Relaxed structures from a DFT study of the basal 30° Shockley partial in GaN (P63mc)

They can include metastable forms and reference structures, such as a clean host or a free molecule. Learned potentials proposed many of the starting structures, and made any amorphous part.

A clean dipole's atoms and cell (144 Ga and 144 N atoms, net moment 2 μB), relaxed in r2SCAN:
288
Lattice="17.0861 -15.5738 0.7955 16.1248 15.5738 -0.8704 0 0 6.3672" pbc="T T T"
Ga 22.813 8.119 -0.368
Ga 13.626 5.504 -0.262
Ga 19.158 5.526 -0.265
N 13.61 7.465 -0.272
N 19.147 7.473 -0.292
Ga 11.761 8.092 -0.32
Ga 17.308 8.113 -0.262
N 11.776 10.059 -0.301
Ga 19.166 10.713 -0.266
Ga 17.379 2.924 -0.177
N 17.33 4.876 -0.237
N 17.323 10.063 -0.242
Ga 13.634 10.69 -0.249
N 13.675 12.648 -0.183
N 19.208 12.661 -0.218
Ga 17.385 13.3 -0.176
N 12.068 -0.327 0.039
Ga 13.856 0.326 -0.017
Ga 17.64 -2.278 0.083
N 23.285 -5.489 0.249
Ga 12.148 -2.275 0.175
Ga 23.211 -2.282 0.18
N 12.211 -5.532 0.273
Ga 8.533 -4.911 0.408
Ga 25.128 -4.84 0.403
N 8.537 -2.996 0.379
N 6.692 -5.525 0.525
N 25.101 -2.843 0.495
Ga 6.751 -2.279 0.567
Ga 28.927 -2.291 0.6
N 6.824 -0.337 0.742
N 1.358 -0.321 0.804
N 29.088 -0.336 0.761
Ga 5.035 0.327 0.799
Ga 27.306 0.338 0.849
Ga 32.753 0.321 0.753
Ga 3.353 2.928 0.94
N 5.186 2.283 0.962
N 27.368 2.287 0.978
Ga 8.996 2.835 1.098
Ga 25.584 3.027 1.126
N 8.992 4.826 1.12
N 25.579 4.94 1.14
N 21.896 7.481 1.231
Ga 8.979 8.105 1.178
N 10.883 2.256 1.331
N 21.961 2.284 1.312
N 14.566 4.877 1.337
N 20.08 4.878 1.327
Ga 10.836 5.482 1.251
Ga 21.898 5.55 1.263
N 10.823 7.457 1.264
N 16.385 7.47 1.33
Ga 14.54 8.101 1.323
Ga 20.062 8.125 1.296
N 14.557 10.058 1.342
N 20.074 10.067 1.318
N 16.474 2.28 1.421
Ga 14.615 2.921 1.408
Ga 20.116 2.931 1.38
Ga 16.401 5.517 1.351
Ga 16.406 10.701 1.354
N 16.451 12.655 1.409
Ga 14.62 13.288 1.422
N 20.261 -0.332 1.536
Ga 16.6 0.326 1.547
Ga 22.045 0.333 1.458
N 14.793 -0.318 1.588
Ga 11.089 0.303 1.592
N 16.729 -13.299 1.725
N 16.737 -2.919 1.683
Ga 14.886 -2.27 1.701
Ga 20.408 -2.288 1.693
Ga 14.909 -12.651 1.767
N 14.948 -10.704 1.816
N 20.486 -10.689 1.783
Ga 16.792 -10.055 1.784
Ga 22.346 -10.063 1.825
N 16.804 -8.105 1.791
Ga 14.965 -7.462 1.815
Ga 20.502 -7.466 1.803
N 14.954 -5.515 1.792
N 20.491 -5.506 1.773
Ga 16.783 -4.87 1.756
Ga 22.332 -4.868 1.827
N 11.284 -2.967 1.787
N 22.283 -2.902 1.774
Ga 11.297 -10.03 1.901
N 11.298 -8.101 1.888
N 22.35 -8.097 1.857
Ga 11.291 -4.894 1.867
Ga 9.457 -7.467 1.985
N 9.46 -5.54 1.991
N 26.069 -5.485 1.996
Ga 9.447 -2.356 1.955
N 9.446 -0.477 1.992
Ga 5.792 -4.864 2.127
Ga 27.936 -4.881 2.088
Ga 26.121 -2.272 2.136
N 5.822 -2.924 2.16
N 27.962 -2.918 2.171
Ga 4.012 -2.267 2.248
N 31.822 -0.332 2.333
N 4.098 -0.316 2.377
N 26.389 -0.336 2.443
Ga 2.289 0.331 2.407
Ga 7.795 0.297 2.373
Ga 30.011 0.318 2.373
Ga 24.686 0.506 2.482
N 2.406 2.286 2.519
N 30.105 2.269 2.483
N 7.997 2.244 2.647
Ga 6.155 2.91 2.577
Ga 28.297 2.936 2.569
N 6.19 4.873 2.623
N 24.674 2.397 2.74
Ga 8.057 5.475 2.709
Ga 24.653 5.555 2.744
N 24.653 7.483 2.716
N 22.821 4.912 2.849
N 8.048 7.457 2.757
Ga 22.814 8.119 2.816
Ga 11.822 2.898 2.932
Ga 22.832 2.982 2.887
N 11.786 4.862 2.856
N 17.329 4.877 2.946
Ga 13.627 5.504 2.921
Ga 19.157 5.526 2.918
N 13.609 7.464 2.912
N 19.147 7.473 2.891
Ga 11.761 8.091 2.865
Ga 17.308 8.113 2.921
N 11.775 10.058 2.887
N 17.323 10.063 2.941
Ga 13.633 10.691 2.935
Ga 19.166 10.713 2.918
N 13.699 2.283 3.001
N 19.224 2.275 2.981
Ga 17.377 2.925 3.007
N 13.672 12.65 3.002
N 19.208 12.661 2.965
Ga 17.386 13.3 3.008
N 23.059 -0.305 3.074
Ga 19.332 0.324 3.113
N 12.068 -0.327 3.222
N 17.526 -0.324 3.153
Ga 13.857 0.326 3.166
Ga 17.663 -12.648 3.324
N 13.996 -2.922 3.306
N 19.495 -2.92 3.287
Ga 17.638 -2.278 3.268
N 17.71 -10.696 3.372
Ga 14.039 -10.055 3.414
Ga 19.56 -10.056 3.375
N 14.051 -8.112 3.413
N 19.571 -8.1 3.393
Ga 17.726 -7.464 3.381
N 17.713 -5.512 3.353
N 23.286 -5.494 3.431
Ga 14.03 -4.867 3.383
Ga 19.549 -4.875 3.355
Ga 12.149 -2.275 3.359
Ga 23.23 -2.263 3.367
N 12.197 -10.696 3.484
Ga 12.216 -7.464 3.472
Ga 23.29 -7.468 3.455
N 12.211 -5.532 3.457
Ga 8.533 -4.911 3.591
Ga 25.128 -4.843 3.587
N 8.536 -2.996 3.563
N 6.692 -5.525 3.709
N 25.105 -2.851 3.677
Ga 6.75 -2.279 3.75
Ga 28.923 -2.284 3.786
N 6.824 -0.337 3.926
Ga 32.754 0.321 3.935
N 1.359 -0.321 3.987
N 29.077 -0.33 3.955
Ga 5.035 0.327 3.983
Ga 27.283 0.351 4.05
N 5.186 2.283 4.146
Ga 3.353 2.928 4.124
N 27.374 2.291 4.165
Ga 8.996 2.835 4.282
Ga 25.583 2.996 4.319
N 8.992 4.826 4.303
N 25.578 4.923 4.326
Ga 10.835 5.481 4.435
Ga 21.897 5.549 4.444
N 10.823 7.456 4.448
N 21.896 7.481 4.414
Ga 8.979 8.104 4.362
N 10.883 2.256 4.514
N 21.958 2.293 4.491
N 14.567 4.877 4.521
N 20.079 4.879 4.51
Ga 16.401 5.517 4.535
N 16.386 7.47 4.514
Ga 14.541 8.101 4.507
Ga 20.061 8.124 4.479
N 14.558 10.058 4.525
N 20.074 10.067 4.502
Ga 16.407 10.701 4.537
Ga 22.074 0.35 4.624
N 16.474 2.28 4.605
Ga 14.615 2.922 4.592
Ga 20.114 2.932 4.561
N 16.452 12.654 4.592
Ga 14.622 13.288 4.605
N 20.277 -0.325 4.707
Ga 16.598 0.326 4.733
N 14.791 -0.318 4.773
Ga 11.09 0.303 4.775
N 16.729 -13.299 4.908
Ga 14.908 -12.651 4.949
Ga 16.782 -4.87 4.94
N 16.736 -2.919 4.868
N 22.284 -2.909 4.946
Ga 14.886 -2.27 4.886
Ga 20.414 -2.281 4.872
N 14.948 -10.704 4.999
N 20.486 -10.689 4.967
Ga 16.792 -10.056 4.967
Ga 22.346 -10.063 5.009
N 16.804 -8.105 4.975
N 22.35 -8.097 5.041
Ga 14.965 -7.462 4.999
Ga 20.502 -7.467 4.987
N 14.954 -5.515 4.976
N 20.491 -5.508 4.957
Ga 22.332 -4.872 5.005
N 11.285 -2.966 4.97
Ga 11.293 -10.036 5.085
N 11.296 -8.105 5.072
Ga 11.292 -4.893 5.051
Ga 9.447 -2.356 5.139
Ga 9.457 -7.466 5.169
N 9.461 -5.539 5.174
N 26.068 -5.486 5.181
N 9.446 -0.477 5.175
Ga 5.792 -4.864 5.311
Ga 27.93 -4.873 5.271
N 5.822 -2.924 5.343
Ga 26.103 -2.248 5.313
N 27.948 -2.906 5.355
Ga 4.012 -2.267 5.432
N 31.827 -0.332 5.516
N 4.098 -0.316 5.56
N 26.301 -0.301 5.596
Ga 2.288 0.331 5.591
Ga 7.795 0.297 5.556
Ga 30.019 0.319 5.551
N 2.405 2.286 5.703
N 30.108 2.27 5.668
N 7.997 2.244 5.83
Ga 6.155 2.909 5.761
Ga 28.3 2.938 5.754
N 6.19 4.872 5.807
N 24.655 2.394 5.911
Ga 8.056 5.475 5.892
Ga 24.652 5.557 5.921
N 8.047 7.457 5.94
N 24.652 7.484 5.898
N 11.786 4.862 6.04
N 22.818 4.916 6.034
Ga 11.821 2.898 6.116
Ga 22.821 2.988 6.067
N 22.972 -0.337 6.232
Ga 24.675 0.504 6.196
N 13.699 2.283 6.185
N 19.228 2.274 6.165
N 17.531 -0.323 6.334
Ga 19.341 0.322 6.289
Ga 17.662 -12.649 6.507
N 17.714 -5.511 6.536
Ga 19.55 -4.875 6.538
N 13.996 -2.922 6.49
N 19.499 -2.918 6.468
N 17.709 -10.696 6.556
Ga 14.04 -10.054 6.598
Ga 19.56 -10.056 6.559
N 14.051 -8.111 6.596
N 19.571 -8.1 6.577
Ga 17.726 -7.464 6.564
Ga 23.29 -7.465 6.64
Ga 14.03 -4.867 6.567
N 12.198 -10.695 6.668
Ga 12.216 -7.464 6.655

A clean dipole's atoms and cell (144 Ga and 144 N atoms), relaxed in r2SCAN:
288
Lattice="17.0059 -15.5725 0.6571 16.206 15.5725 -0.7258 0 0 6.3672" pbc="T T T"
Ga 23.785 8.105 -0.359
N 20.109 7.449 -0.261
N 9.024 7.465 -0.302
Ga 18.328 2.913 -0.151
N 12.763 4.888 -0.218
N 18.288 4.863 -0.194
Ga 14.603 5.518 -0.189
Ga 20.117 5.507 -0.236
N 14.584 7.474 -0.196
Ga 12.74 8.112 -0.219
Ga 18.275 8.103 -0.211
N 18.288 10.049 -0.182
N 12.753 10.073 -0.193
Ga 14.611 10.701 -0.16
Ga 20.131 10.692 -0.232
N 14.654 12.656 -0.083
Ga 18.361 13.292 -0.103
N 12.961 -0.308 -0.004
Ga 9.263 0.306 0
Ga 14.774 0.331 -0.036
Ga 13.033 -2.261 0.087
N 24.183 -5.505 0.217
Ga 9.424 -4.89 0.247
N 9.431 -2.962 0.173
Ga 24.136 -2.272 0.163
Ga 7.594 -2.359 0.333
N 7.592 -5.541 0.367
Ga 26.025 -4.843 0.38
N 7.615 -0.48 0.375
N 3.965 -2.938 0.536
N 26.009 -2.851 0.475
Ga 29.829 -2.273 0.578
N 2.267 -0.331 0.777
N 29.999 -0.322 0.773
Ga 0.465 0.323 0.819
Ga 5.967 0.289 0.775
Ga 28.208 0.358 0.874
N 28.321 2.297 1.005
Ga 4.345 2.896 1.007
N 6.186 2.235 1.067
Ga 6.252 5.464 1.133
Ga 26.53 2.997 1.155
N 26.539 4.925 1.162
N 22.863 7.467 1.241
N 22.905 2.283 1.321
N 9.982 4.869 1.288
Ga 22.858 5.537 1.278
Ga 9.954 8.113 1.3
Ga 21.022 8.096 1.326
N 21.03 10.03 1.349
Ga 22.998 0.339 1.437
N 11.887 2.292 1.434
N 17.426 2.27 1.448
Ga 10.011 2.904 1.358
Ga 21.062 2.917 1.394
N 15.532 4.878 1.407
N 21.039 4.863 1.354
Ga 11.822 5.516 1.365
Ga 17.367 5.511 1.398
N 11.803 7.481 1.366
N 17.353 7.461 1.382
Ga 15.515 8.108 1.397
N 15.53 10.061 1.426
Ga 11.823 10.712 1.397
Ga 17.379 10.698 1.418
N 21.197 -0.337 1.513
Ga 17.518 0.316 1.538
Ga 15.578 2.924 1.455
N 17.426 12.647 1.482
Ga 15.605 13.293 1.52
N 17.603 -13.297 1.62
N 17.631 -2.925 1.643
Ga 15.782 -2.272 1.645
N 10.237 -0.32 1.625
N 15.699 -0.318 1.565
Ga 12.029 0.334 1.576
Ga 15.783 -12.644 1.654
N 15.83 -10.694 1.715
N 21.391 -10.716 1.718
Ga 17.681 -10.061 1.698
N 17.692 -8.108 1.719
Ga 15.853 -7.459 1.728
N 15.84 -5.509 1.712
N 21.389 -5.527 1.729
Ga 17.677 -4.879 1.696
N 12.142 -2.911 1.691
N 23.189 -2.919 1.742
Ga 10.296 -2.269 1.746
Ga 21.32 -2.295 1.661
Ga 12.172 -10.023 1.788
N 12.181 -8.087 1.78
N 23.251 -8.129 1.825
Ga 21.402 -7.493 1.754
N 10.344 -5.523 1.836
Ga 12.163 -4.854 1.758
Ga 23.23 -4.884 1.791
Ga 10.341 -7.453 1.853
N 6.681 -3 1.941
N 26.966 -5.478 1.974
Ga 6.665 -4.917 1.966
N 28.853 -2.895 2.146
Ga 4.895 -2.29 2.129
Ga 27.008 -2.243 2.113
N 4.992 -0.349 2.324
N 32.745 -0.329 2.328
N 27.222 -0.297 2.416
Ga 3.206 0.314 2.387
Ga 30.944 0.329 2.372
N 3.374 2.269 2.574
Ga 29.25 2.947 2.596
N 25.601 2.395 2.747
Ga 7.186 2.83 2.704
N 7.19 4.821 2.728
Ga 25.614 5.555 2.757
Ga 23.785 8.104 2.824
N 9.072 2.26 2.94
Ga 23.768 2.981 2.898
N 23.779 4.909 2.868
Ga 9.033 5.487 2.867
Ga 20.117 5.507 2.948
N 20.109 7.449 2.923
N 9.023 7.465 2.882
N 23.895 -0.344 3.042
Ga 25.598 0.502 3.02
N 14.665 2.287 3.05
N 20.174 2.26 2.998
Ga 12.807 2.93 3.026
Ga 18.33 2.912 3.033
N 12.763 4.888 2.966
N 18.289 4.863 2.99
Ga 14.603 5.518 2.994
N 14.585 7.474 2.987
Ga 12.74 8.112 2.963
Ga 18.275 8.103 2.973
N 18.287 10.049 3.002
N 12.753 10.074 2.986
Ga 14.612 10.699 3.022
Ga 20.131 10.692 2.952
N 18.447 -0.334 3.136
Ga 14.773 0.331 3.148
Ga 20.263 0.308 3.098
N 14.657 12.654 3.099
Ga 18.361 13.292 3.081
N 14.851 -13.294 3.24
Ga 18.551 -12.655 3.225
N 14.879 -2.911 3.244
Ga 18.543 -2.29 3.229
N 12.961 -0.308 3.179
Ga 9.263 0.306 3.183
N 18.601 -10.701 3.286
Ga 20.461 -10.08 3.31
Ga 14.92 -10.044 3.313
N 14.931 -8.097 3.323
N 20.465 -8.119 3.341
Ga 18.622 -7.476 3.312
N 13.086 -5.499 3.349
N 18.608 -5.52 3.293
Ga 14.916 -4.86 3.302
Ga 20.449 -4.892 3.31
N 20.401 -2.932 3.255
Ga 13.033 -2.261 3.271
Ga 24.118 -2.29 3.343
N 13.076 -10.683 3.372
Ga 24.182 -7.479 3.425
Ga 13.096 -7.441 3.364
N 24.182 -5.5 3.402
Ga 9.424 -4.89 3.431
N 9.431 -2.963 3.356
N 9.419 -8.09 3.454
Ga 7.594 -2.359 3.516
N 7.591 -5.542 3.55
Ga 26.025 -4.84 3.563
N 7.615 -0.48 3.557
N 3.965 -2.938 3.72
N 26.005 -2.842 3.661
Ga 29.832 -2.281 3.759
N 30.009 -0.329 3.946
N 2.267 -0.331 3.962
Ga 0.464 0.323 4.004
Ga 5.967 0.289 3.958
Ga 28.231 0.345 4.04
N 28.315 2.293 4.184
Ga 4.345 2.896 4.19
N 6.186 2.235 4.251
Ga 26.532 3.028 4.33
N 26.541 4.942 4.344
Ga 6.252 5.464 4.316
N 22.863 7.468 4.426
N 22.907 2.274 4.509
Ga 10.011 2.904 4.542
N 9.983 4.869 4.472
N 21.04 4.862 4.538
Ga 11.822 5.517 4.549
Ga 22.858 5.537 4.464
N 11.804 7.483 4.549
Ga 9.954 8.114 4.483
Ga 21.022 8.097 4.509
N 21.031 10.03 4.533
Ga 22.969 0.322 4.637
N 11.887 2.292 4.617
N 17.426 2.269 4.631
Ga 15.578 2.923 4.638
Ga 21.064 2.916 4.58
N 15.532 4.877 4.59
Ga 17.367 5.511 4.581
N 17.353 7.461 4.566
Ga 15.514 8.108 4.581
N 15.528 10.061 4.61
Ga 11.828 10.704 4.581
Ga 17.379 10.698 4.602
N 15.7 -0.318 4.748
N 21.182 -0.344 4.708
Ga 17.52 0.316 4.72
N 17.425 12.648 4.666
Ga 15.603 13.293 4.704
N 17.603 -13.297 4.804
Ga 15.784 -12.644 4.839
N 17.632 -2.924 4.825
Ga 15.783 -2.272 4.828
Ga 21.315 -2.302 4.849
N 10.236 -0.32 4.809
Ga 12.028 0.334 4.76
N 15.83 -10.694 4.899
N 21.391 -10.716 4.902
Ga 17.681 -10.06 4.881
N 17.691 -8.108 4.903
Ga 15.853 -7.458 4.912
Ga 21.402 -7.491 4.937
N 15.84 -5.508 4.896
N 21.39 -5.525 4.913
Ga 12.163 -4.855 4.942
Ga 17.677 -4.878 4.879
N 12.141 -2.911 4.875
N 23.187 -2.913 4.936
Ga 10.296 -2.269 4.929
Ga 12.177 -10.017 4.971
N 12.183 -8.084 4.963
N 23.25 -8.129 5.008
Ga 10.34 -7.455 5.037
N 10.344 -5.524 5.02
Ga 23.23 -4.88 4.979
N 6.682 -3 5.124
N 26.967 -5.477 5.156
Ga 6.665 -4.917 5.15
N 28.867 -2.908 5.329
Ga 4.896 -2.29 5.313
Ga 27.028 -2.268 5.304
N 4.993 -0.349 5.507
N 32.74 -0.328 5.512
N 27.311 -0.334 5.631
Ga 3.207 0.314 5.571
Ga 30.936 0.328 5.561
Ga 25.609 0.504 5.672
N 3.375 2.269 5.758
Ga 29.246 2.945 5.778
N 25.62 2.393 5.943
Ga 7.186 2.83 5.888
N 7.19 4.822 5.912
Ga 25.616 5.554 5.947
N 9.072 2.26 6.123
Ga 23.779 2.975 6.085
N 23.782 4.905 6.051
Ga 9.033 5.487 6.05
N 14.665 2.287 6.233
N 20.171 2.261 6.181
Ga 12.807 2.93 6.21
N 18.442 -0.335 6.322
N 23.978 -0.313 6.25
Ga 20.254 0.309 6.289
N 14.848 -13.295 6.422
Ga 18.551 -12.655 6.409
N 14.879 -2.911 6.428
N 20.398 -2.934 6.442
Ga 18.541 -2.29 6.413
N 18.602 -10.701 6.47
Ga 20.461 -10.08 6.493
Ga 14.919 -10.044 6.497
N 14.931 -8.098 6.506
N 20.465 -8.119 6.524
Ga 18.621 -7.477 6.495
Ga 13.096 -7.441 6.549
N 13.086 -5.499 6.533
N 18.607 -5.521 6.476
Ga 14.916 -4.86 6.485
Ga 20.448 -4.893 6.495
N 13.075 -10.684 6.554
N 9.42 -8.091 6.639
Ga 24.183 -7.482 6.608

A clean dipole's atoms and cell (142 Ga and 142 N atoms, net moment 4 μB), relaxed in r2SCAN:
284
Lattice="16.9353 -15.524 0.6331 16.1207 15.524 -0.7604 0 0 6.3672" pbc="T T T"
Ga 23.669 8.077 -0.397
Ga 20.017 5.502 -0.261
N 8.977 7.423 -0.325
N 20.008 7.454 -0.297
Ga 20.028 10.659 -0.28
Ga 12.715 2.903 -0.166
Ga 18.235 2.91 -0.163
N 12.675 4.853 -0.237
N 18.185 4.861 -0.216
Ga 14.514 5.497 -0.211
N 14.498 7.449 -0.227
Ga 12.659 8.088 -0.249
Ga 18.174 8.081 -0.245
N 12.671 10.046 -0.231
N 18.192 10.03 -0.224
Ga 14.52 10.679 -0.2
Ga 18.267 13.251 -0.156
Ga 20.199 0.327 -0.073
N 14.561 2.271 -0.145
N 14.572 12.629 -0.134
Ga 18.475 -2.265 0.034
N 12.821 -0.317 -0.006
N 18.36 -0.317 -0.05
Ga 9.039 0.22 0.04
Ga 14.662 0.323 -0.042
N 20.326 -2.901 0.061
Ga 12.968 -2.266 0.082
Ga 24.049 -2.225 0.149
N 24.072 -5.489 0.187
Ga 9.372 -4.873 0.245
N 9.361 -2.923 0.178
Ga 25.905 -4.815 0.325
Ga 7.57 -2.22 0.323
N 7.548 -5.495 0.358
N 25.896 -2.843 0.404
N 3.967 -2.918 0.515
Ga 29.668 -2.238 0.499
N 29.84 -0.298 0.652
Ga 6.1 0.212 0.704
Ga 27.998 0.4 0.687
N 2.317 -0.33 0.754
Ga 0.484 0.322 0.788
N 28.203 2.307 0.917
N 6.197 2.161 1.024
Ga 4.347 2.856 0.971
Ga 26.374 2.906 1.113
N 26.415 4.895 1.121
Ga 6.22 5.453 1.109
N 22.752 7.46 1.204
N 22.789 2.304 1.311
N 9.908 4.806 1.271
N 20.925 4.871 1.33
Ga 11.745 5.483 1.346
Ga 22.755 5.511 1.251
N 11.733 7.442 1.338
N 17.256 7.447 1.35
Ga 9.895 8.089 1.276
Ga 20.924 8.085 1.289
N 20.942 10.037 1.302
N 11.786 2.258 1.427
N 17.322 2.271 1.436
Ga 9.927 2.846 1.353
Ga 15.483 2.909 1.443
Ga 20.968 2.92 1.385
N 15.434 4.859 1.386
Ga 17.271 5.496 1.374
Ga 15.421 8.086 1.366
N 15.438 10.037 1.387
Ga 11.748 10.695 1.361
Ga 17.281 10.669 1.375
N 17.343 12.617 1.43
N 21.127 -0.304 1.531
Ga 17.432 0.322 1.533
Ga 22.984 0.386 1.494
Ga 15.511 13.262 1.468
N 17.558 -13.259 1.567
Ga 15.727 -12.605 1.601
N 17.557 -2.903 1.63
Ga 15.713 -2.263 1.634
N 10.043 -0.346 1.644
N 15.593 -0.314 1.558
Ga 11.885 0.315 1.577
N 15.782 -10.658 1.677
N 21.315 -10.714 1.673
Ga 17.621 -10.03 1.657
N 17.632 -8.081 1.688
Ga 21.313 -7.457 1.719
Ga 15.794 -7.436 1.702
N 15.776 -5.486 1.695
N 21.3 -5.501 1.705
Ga 12.112 -4.859 1.747
Ga 17.611 -4.854 1.676
N 12.073 -2.909 1.685
N 23.107 -2.892 1.734
Ga 21.253 -2.25 1.652
Ga 12.116 -10.012 1.76
N 12.131 -8.062 1.76
N 23.154 -8.11 1.785
Ga 10.293 -7.445 1.847
N 10.285 -5.492 1.834
Ga 23.136 -4.842 1.766
Ga 10.247 -2.287 1.754
N 26.835 -5.469 1.919
N 6.697 -2.897 1.927
Ga 6.655 -4.863 1.955
Ga 26.848 -2.205 2.029
N 28.712 -2.874 2.072
Ga 4.874 -2.289 2.107
N 32.603 -0.318 2.237
N 5.093 -0.357 2.283
N 27.22 -0.328 2.267
Ga 30.774 0.34 2.261
Ga 3.259 0.308 2.361
N 3.393 2.244 2.542
Ga 29.106 2.94 2.511
N 25.496 2.41 2.713
Ga 7.143 2.827 2.664
N 7.145 4.79 2.702
Ga 25.499 5.499 2.72
N 23.659 4.897 2.841
Ga 8.982 5.459 2.848
Ga 23.669 8.077 2.787
N 8.978 2.178 2.941
Ga 23.695 2.935 2.886
N 12.675 4.853 2.947
Ga 20.017 5.502 2.923
N 8.977 7.422 2.859
N 20.008 7.454 2.887
Ga 12.659 8.088 2.935
Ga 18.174 8.081 2.939
Ga 20.028 10.659 2.904
N 14.561 2.271 3.039
N 20.066 2.274 2.988
Ga 12.715 2.903 3.018
Ga 18.235 2.91 3.021
N 18.185 4.861 2.967
Ga 14.514 5.497 2.973
N 14.498 7.449 2.957
N 12.671 10.046 2.953
N 18.192 10.03 2.96
Ga 14.52 10.679 2.983
Ga 18.267 13.252 3.027
N 18.36 -0.317 3.134
N 23.756 -0.333 3.098
Ga 14.662 0.323 3.142
Ga 20.199 0.327 3.111
N 14.572 12.629 3.05
N 14.807 -13.243 3.185
Ga 18.489 -12.622 3.172
N 18.541 -10.676 3.244
N 14.805 -2.9 3.233
N 20.326 -2.901 3.245
Ga 18.475 -2.265 3.217
N 12.821 -0.317 3.178
Ga 9.039 0.22 3.224
N 13.035 -10.641 3.341
Ga 20.388 -10.059 3.266
Ga 14.866 -10.016 3.276
N 14.88 -8.068 3.296
N 20.392 -8.103 3.306
Ga 13.042 -7.435 3.346
Ga 18.553 -7.448 3.281
N 13.028 -5.486 3.338
N 18.535 -5.495 3.272
Ga 14.857 -4.85 3.286
Ga 20.373 -4.852 3.289
Ga 12.968 -2.266 3.265
Ga 24.049 -2.225 3.332
N 9.379 -8.066 3.448
Ga 24.075 -7.449 3.386
N 24.072 -5.489 3.371
Ga 9.372 -4.873 3.428
N 9.36 -2.923 3.361
N 7.548 -5.496 3.541
Ga 25.905 -4.815 3.509
Ga 7.57 -2.22 3.507
N 25.896 -2.843 3.588
N 3.967 -2.918 3.699
Ga 29.668 -2.238 3.682
N 29.84 -0.298 3.835
N 2.317 -0.33 3.937
Ga 6.099 0.212 3.888
Ga 27.998 0.4 3.871
Ga 0.484 0.322 3.972
N 28.203 2.307 4.101
N 6.197 2.161 4.208
Ga 4.347 2.856 4.155
Ga 26.374 2.906 4.297
N 26.415 4.895 4.305
Ga 6.22 5.453 4.293
Ga 22.755 5.511 4.435
N 22.752 7.46 4.388
N 22.789 2.304 4.494
Ga 9.927 2.846 4.537
N 9.908 4.807 4.455
N 20.925 4.871 4.514
Ga 11.745 5.483 4.53
N 11.733 7.442 4.522
N 17.256 7.447 4.533
Ga 9.895 8.089 4.459
Ga 20.924 8.086 4.473
N 20.942 10.037 4.486
Ga 11.748 10.695 4.545
N 11.786 2.258 4.611
N 17.322 2.271 4.62
Ga 15.483 2.909 4.626
Ga 20.968 2.92 4.569
N 15.434 4.859 4.569
Ga 17.271 5.496 4.558
Ga 15.421 8.086 4.55
N 15.438 10.037 4.571
Ga 17.281 10.669 4.559
N 17.343 12.617 4.614
N 15.593 -0.314 4.742
N 21.127 -0.304 4.715
Ga 17.432 0.322 4.717
Ga 22.985 0.386 4.678
Ga 15.511 13.262 4.652
N 17.558 -13.259 4.751
Ga 15.727 -12.605 4.785
Ga 17.621 -10.03 4.84
N 17.557 -2.903 4.813
Ga 15.713 -2.263 4.818
Ga 21.253 -2.25 4.835
N 10.043 -0.346 4.828
Ga 11.885 0.315 4.761
N 15.782 -10.658 4.86
N 21.315 -10.713 4.856
Ga 12.116 -10.012 4.944
N 12.131 -8.062 4.944
N 17.632 -8.081 4.872
Ga 21.313 -7.457 4.903
Ga 15.794 -7.436 4.885
N 15.776 -5.486 4.878
N 21.3 -5.501 4.889
Ga 12.112 -4.859 4.931
Ga 17.611 -4.854 4.86
Ga 23.136 -4.842 4.95
N 12.073 -2.909 4.868
N 23.107 -2.892 4.917
Ga 10.247 -2.287 4.938
N 23.154 -8.11 4.969
Ga 10.293 -7.445 5.03
N 10.285 -5.492 5.017
N 26.835 -5.469 5.103
Ga 6.655 -4.863 5.138
N 6.697 -2.898 5.11
Ga 26.848 -2.205 5.212
N 28.711 -2.874 5.255
Ga 4.874 -2.289 5.29
N 27.22 -0.328 5.45
N 32.603 -0.318 5.42
Ga 30.774 0.34 5.445
N 5.093 -0.357 5.467
Ga 3.259 0.308 5.544
N 3.393 2.244 5.726
Ga 29.106 2.94 5.694
Ga 7.144 2.828 5.848
N 25.496 2.409 5.897
N 7.145 4.79 5.886
Ga 25.499 5.499 5.904
N 23.659 4.897 6.024
Ga 8.982 5.459 6.032
N 8.978 2.178 6.125
Ga 23.695 2.935 6.07
N 20.066 2.274 6.171
N 23.756 -0.333 6.282
N 14.807 -13.243 6.369
Ga 18.489 -12.622 6.356
N 18.541 -10.676 6.427
Ga 20.388 -10.059 6.45
N 14.805 -2.9 6.417
N 13.035 -10.641 6.525
Ga 14.866 -10.016 6.46
N 14.88 -8.068 6.48
N 20.392 -8.103 6.49
Ga 13.042 -7.435 6.53
Ga 18.553 -7.448 6.465
N 13.028 -5.486 6.521
N 18.535 -5.495 6.455
Ga 14.857 -4.85 6.469
Ga 20.373 -4.852 6.473
N 9.379 -8.066 6.631
Ga 24.075 -7.449 6.569

The stacking fault alone (6 Ga and 6 N atoms), relaxed in r2SCAN:
12
Lattice="2.7571 0 1.5918 -0.919 15.5645 -1.5918 0 0 3.1836" pbc="T T T"
Ga -0.46 10.697 0.796
N -0.46 12.648 0.796
Ga 2.297 0.321 2.388
N 2.297 2.273 2.388
Ga 0.459 2.918 2.388
N 0.459 4.869 2.388
Ga 2.297 5.511 2.388
N 2.297 7.462 2.388
Ga 0.459 8.104 2.388
N 0.459 10.055 2.388
Ga 0.459 13.289 2.388
N 0.459 15.242 2.388
